Relaxed surfaces of Pt2AuAl (P4/mbm)

Miller indices refer to the conventional cell with roughly a = 5.6 Å, c = 3.9 Å. A slab's termination, or an adsorbate's site, needn't be the most stable one. Unless it was free, the lattice is the bulk crystal's, which may come from another functional.

A (201) slab (10 Al, 10 Au and 20 Pt atoms), relaxed in r2SCAN with the first 8 atoms held:
40
Lattice="5.6553 0 0 0 9.5158 0 0 0 23.4784" pbc="T T F"
Au 0 1.255 11.739
Al 2.828 1.255 11.739
Pt 4.342 3.694 11.658
Al 0 6.013 11.739
Au 2.828 6.013 11.739
Pt 4.141 8.452 11.658
Pt 1.515 3.574 11.82
Pt 1.313 8.332 11.82
Au 0.014 4.685 7.008
Au 2.814 9.443 7.008
Pt 4.124 2.415 7.197
Pt 4.359 7.173 7.197
Pt 1.196 2.194 7.333
Al 2.737 4.589 7.27
Pt 1.631 6.951 7.333
Al 0.09 9.347 7.27
Pt 4.383 0.562 9.34
Pt 4.1 5.32 9.34
Al 5.544 2.96 9.379
Al 2.938 7.718 9.379
Pt 1.579 0.386 9.546
Au 2.786 2.851 9.524
Pt 1.249 5.144 9.546
Au 0.042 7.609 9.524
Pt 4.076 2.125 13.932
Pt 4.407 6.883 13.932
Au 5.614 4.417 13.955
Au 2.869 9.175 13.955
Pt 1.272 1.948 14.138
Al 2.717 4.308 14.099
Pt 1.555 6.706 14.138
Al 0.111 9.066 14.099
Pt 4.459 0.317 16.146
Pt 4.024 5.075 16.146
Al 5.565 2.679 16.208
Al 2.918 7.437 16.208
Pt 1.531 0.096 16.281
Pt 1.297 4.854 16.281
Au 2.841 2.583 16.47
Au 5.642 7.341 16.47

A (101) slab (16 Al, 16 Au and 32 Pt atoms), relaxed in r2SCAN with the first 24 atoms held:
64
Lattice="5.6553 0 0 0 13.6564 0 0 0 26.8968" pbc="T T F"
Pt 1.515 5.376 11.128
Pt 1.515 12.205 11.128
Al 0 0.875 11.864
Au 2.828 0.875 11.864
Al 0 7.703 11.864
Au 2.828 7.703 11.864
Pt 4.141 3.201 12.6
Pt 4.141 10.029 12.6
Pt 1.313 3.034 12.713
Pt 1.313 9.863 12.713
Au 0 5.361 13.448
Al 2.828 5.361 13.448
Au 0 12.189 13.448
Al 2.828 12.189 13.448
Pt 4.342 0.859 14.184
Pt 4.342 7.687 14.184
Pt 1.515 0.692 14.297
Pt 1.515 7.521 14.297
Al 0 3.019 15.033
Au 2.828 3.019 15.033
Al 0 9.847 15.033
Au 2.828 9.847 15.033
Pt 4.141 5.346 15.769
Pt 4.141 12.174 15.769
Au 0.056 1.36 7.188
Al 2.778 1.579 7.487
Au 2.833 12.678 7.946
Pt 4.211 3.542 8.056
Pt 1.432 3.604 8.054
Pt 1.467 10.359 8.13
Pt 4.213 10.364 8.121
Au 2.854 5.805 8.5
Al 0.02 5.738 8.822
Al 0 12.317 8.782
Pt 4.236 0.888 9.446
Pt 1.349 0.774 9.507
Pt 1.366 7.812 9.494
Pt 4.284 7.86 9.465
Al 2.848 3.282 10.233
Al 2.852 10.118 10.217
Au 0.026 3.138 10.33
Au 0.018 10.008 10.359
Pt 4.299 5.491 11.004
Pt 4.292 12.328 11.041
Pt 1.364 5.222 15.856
Pt 1.356 12.059 15.893
Au 5.637 7.542 16.538
Au 5.629 0.756 16.566
Al 2.808 0.611 16.664
Al 2.803 7.432 16.68
Pt 4.306 3.12 17.39
Pt 1.372 9.69 17.431
Pt 4.289 9.738 17.402
Pt 1.419 3.005 17.451
Al 0 5.233 18.114
Al 5.635 11.812 18.075
Au 2.802 11.745 18.397
Pt 4.223 0.29 18.843
Pt 1.444 0.352 18.84
Pt 1.442 7.186 18.776
Pt 4.188 7.191 18.767
Au 2.822 4.872 18.951
Al 2.877 2.315 19.41
Au 5.599 2.534 19.709

A (211) slab (20 Al, 20 Au and 40 Pt atoms), relaxed in r2SCAN:
80
Lattice="9.5158 0 0 -3.361 12.1908 0 0 0 24.7696" pbc="T T F"
Au 1.658 0.492 7.217
Al -0.151 6.193 7.451
Pt 5.453 11.355 7.771
Au -0.006 3.638 7.879
Pt 7.117 5.092 7.962
Pt 2.145 5.513 7.974
Au 2.932 10.038 8.04
Pt 0.313 10.886 8.131
Al -1.997 10.079 8.237
Al 4.784 3.93 8.272
Pt 2.577 2.828 8.5
Pt 0.884 8.217 8.456
Pt 7.093 2.518 8.685
Pt 5.351 8.712 8.736
Au 4.691 1.18 8.888
Au -1.771 7.55 8.928
Al 3.164 7.489 9.049
Al -0.231 1.253 9.068
Pt 5.183 6.107 9.62
Pt 3.638 12.114 9.799
Pt 2.099 0.402 9.868
Pt 0.284 5.849 10.025
Al 7.668 4.581 10.3
Al 1.371 10.953 10.32
Au 6.041 10.839 10.427
Au 2.866 4.732 10.467
Pt 0.591 3.104 10.649
Pt -0.937 9.696 10.554
Pt 5.337 3.456 10.691
Pt 3.593 9.429 10.712
Al 5.898 8.165 11.218
Au 1.218 8.151 11.327
Au 7.638 2.062 11.407
Al 2.962 2.2 11.369
Pt 5.141 0.971 11.791
Pt -1.355 7.17 11.785
Pt 3.586 6.857 12.016
Pt 0.469 0.721 12.084
Al 1.255 5.593 12.385
Au 6.013 5.593 12.385
Au -0.425 11.688 12.385
Al 4.333 11.688 12.385
Pt 2.041 10.465 12.686
Pt -1.076 4.329 12.754
Pt 3.865 4.016 12.984
Pt -2.63 10.215 12.979
Au 1.292 3.035 13.443
Al -0.451 8.986 13.4
Au 4.388 9.124 13.363
Al 6.128 3.021 13.551
Pt 8.433 1.757 14.058
Pt 6.689 7.73 14.078
Pt 1.92 8.082 14.12
Pt 3.447 1.49 14.215
Au 5.985 0.347 14.343
Au -0.355 6.454 14.303
Al 1.139 0.233 14.449
Al 4.359 6.605 14.469
Pt 2.227 5.337 14.744
Pt 0.411 10.784 14.902
Pt 5.027 11.263 14.971
Pt 6.844 5.079 15.149
Al -0.654 3.697 15.72
Al 2.742 9.933 15.701
Au 4.281 3.636 15.842
Au -2.18 10.006 15.882
Pt 6.675 2.474 16.034
Pt 4.933 8.669 16.085
Pt 1.626 2.969 16.314
Pt -0.067 8.358 16.27
Al 4.507 1.107 16.532
Al 7.243 7.256 16.497
Pt 2.198 0.3 16.638
Au 9.094 1.148 16.729
Pt 0.365 5.673 16.795
Pt 4.909 6.094 16.807
Au 2.517 7.548 16.89
Pt 3.212 12.022 16.999
Al 2.662 4.993 17.319
Au 0.853 10.694 17.552

A (201) slab (8 Al, 8 Au and 16 Pt atoms), relaxed in r2SCAN with the first 16 atoms held:
32
Lattice="5.6553 0 0 0 9.5158 0 0 0 21.2043" pbc="T T F"
Pt 4.342 0.617 9.384
Pt 4.141 5.374 9.384
Pt 1.515 0.497 9.546
Al 0 2.936 9.465
Au 2.828 2.936 9.465
Pt 1.313 5.255 9.546
Au 0 7.694 9.465
Al 2.828 7.694 9.465
Au 0 1.255 11.739
Al 2.828 1.255 11.739
Pt 4.342 3.694 11.658
Al 0 6.013 11.739
Au 2.828 6.013 11.739
Pt 4.141 8.452 11.658
Pt 1.515 3.574 11.82
Pt 1.313 8.332 11.82
Au 0.023 4.736 7.041
Au 2.805 9.494 7.041
Pt 4.184 2.432 7.2
Pt 4.299 7.19 7.2
Pt 1.225 2.268 7.316
Al 2.793 4.671 7.274
Pt 1.602 7.026 7.316
Al 0.034 9.429 7.274
Pt 4.053 1.923 13.888
Al 2.862 4.277 13.931
Pt 4.43 6.681 13.888
Al 5.621 9.035 13.931
Pt 1.357 1.759 14.004
Pt 1.471 6.517 14.004
Au 5.633 4.212 14.163
Au 2.85 8.97 14.163

A (201) slab (8 Al, 8 Au and 16 Pt atoms), relaxed in r2SCAN with the first 16 atoms held:
32
Lattice="5.6553 0 0 0 9.5158 0 0 0 21.2043" pbc="T T F"
Au 0.023 4.736 5.791
Au 2.805 9.494 5.791
Pt 4.184 2.432 5.95
Al 2.793 4.671 6.024
Pt 4.299 7.19 5.95
Al 0.034 9.429 6.024
Pt 1.225 2.268 6.066
Pt 1.602 7.026 6.066
Pt 4.342 0.617 8.134
Pt 4.141 5.374 8.134
Al 0 2.936 8.215
Au 2.828 2.936 8.215
Au 0 7.694 8.215
Al 2.828 7.694 8.215
Pt 1.515 0.497 8.296
Pt 1.313 5.255 8.296
Au 5.607 1.346 10.433
Pt 4.425 3.814 10.408
Au 2.876 6.104 10.433
Pt 4.058 8.572 10.408
Al 2.714 1.239 10.569
Pt 1.572 3.623 10.618
Al 0.113 5.997 10.569
Pt 1.256 8.381 10.618
Pt 4.008 2.006 12.62
Pt 4.475 6.764 12.62
Al 2.933 4.379 12.68
Al 5.55 9.137 12.68
Pt 1.29 1.765 12.758
Pt 1.538 6.523 12.758
Au 5.646 4.259 12.944
Au 2.837 9.017 12.944

A (201) slab with F added as an adsorbate (8 Al, 8 Au, 1 F and 16 Pt atoms), relaxed in r2SCAN with the first 16 atoms held:
33
Lattice="5.6553 0 0 0 9.5158 0 0 0 21.2043" pbc="T T F"
Au 0.023 4.736 5.791
Au 2.805 9.494 5.791
Pt 4.184 2.432 5.95
Al 2.793 4.671 6.024
Pt 4.299 7.19 5.95
Al 0.034 9.429 6.024
Pt 1.225 2.268 6.066
Pt 1.602 7.026 6.066
Pt 4.342 0.617 8.134
Pt 4.141 5.374 8.134
Al 0 2.936 8.215
Au 2.828 2.936 8.215
Au 0 7.694 8.215
Al 2.828 7.694 8.215
Pt 1.515 0.497 8.296
Pt 1.313 5.255 8.296
Pt 4.675 3.862 10.322
Au 0.012 1.33 10.445
Pt 4.179 8.461 10.425
Al 2.809 1.148 10.458
Au 2.847 5.978 10.473
Pt 1.398 8.403 10.525
Al 0.095 6.1 10.573
Pt 1.885 3.459 10.929
Pt 3.913 2.1 12.487
Pt 4.333 6.65 12.659
Pt 1.401 6.687 12.713
Al 5.623 8.916 12.708
Pt 1.09 1.58 12.872
Au 0.013 4.252 12.902
Au 2.936 9.069 12.902
Al 2.953 4.456 13.111
F 2.576 4.236 14.721

A (201) slab (8 Al, 8 Au and 16 Pt atoms), relaxed in r2SCAN with the first 16 atoms held:
32
Lattice="5.6553 0 0 0 9.5158 0 0 0 21.2043" pbc="T T F"
Au 0.023 4.736 5.791
Au 2.805 9.494 5.791
Pt 4.184 2.432 5.95
Al 2.793 4.671 6.024
Pt 4.299 7.19 5.95
Al 0.034 9.429 6.024
Pt 1.225 2.268 6.066
Pt 1.602 7.026 6.066
Pt 4.342 0.617 8.134
Pt 4.141 5.374 8.134
Al 0 2.936 8.215
Au 2.828 2.936 8.215
Au 0 7.694 8.215
Al 2.828 7.694 8.215
Pt 1.515 0.497 8.296
Pt 1.313 5.255 8.296
Pt 4.465 3.861 10.423
Au 2.788 6.063 10.449
Pt 4.159 8.462 10.42
Au 5.538 1.335 10.454
Al 2.74 1.214 10.602
Pt 1.601 3.538 10.59
Al 0.028 6.099 10.564
Pt 1.374 8.466 10.561
Pt 3.988 2.11 12.638
Al 2.894 4.382 12.681
Pt 4.323 6.562 12.678
Pt 1.388 6.697 12.73
Al 0.015 8.933 12.714
Pt 1.261 1.636 12.758
Au 0.171 4.229 12.938
Au 3.022 9.035 12.94
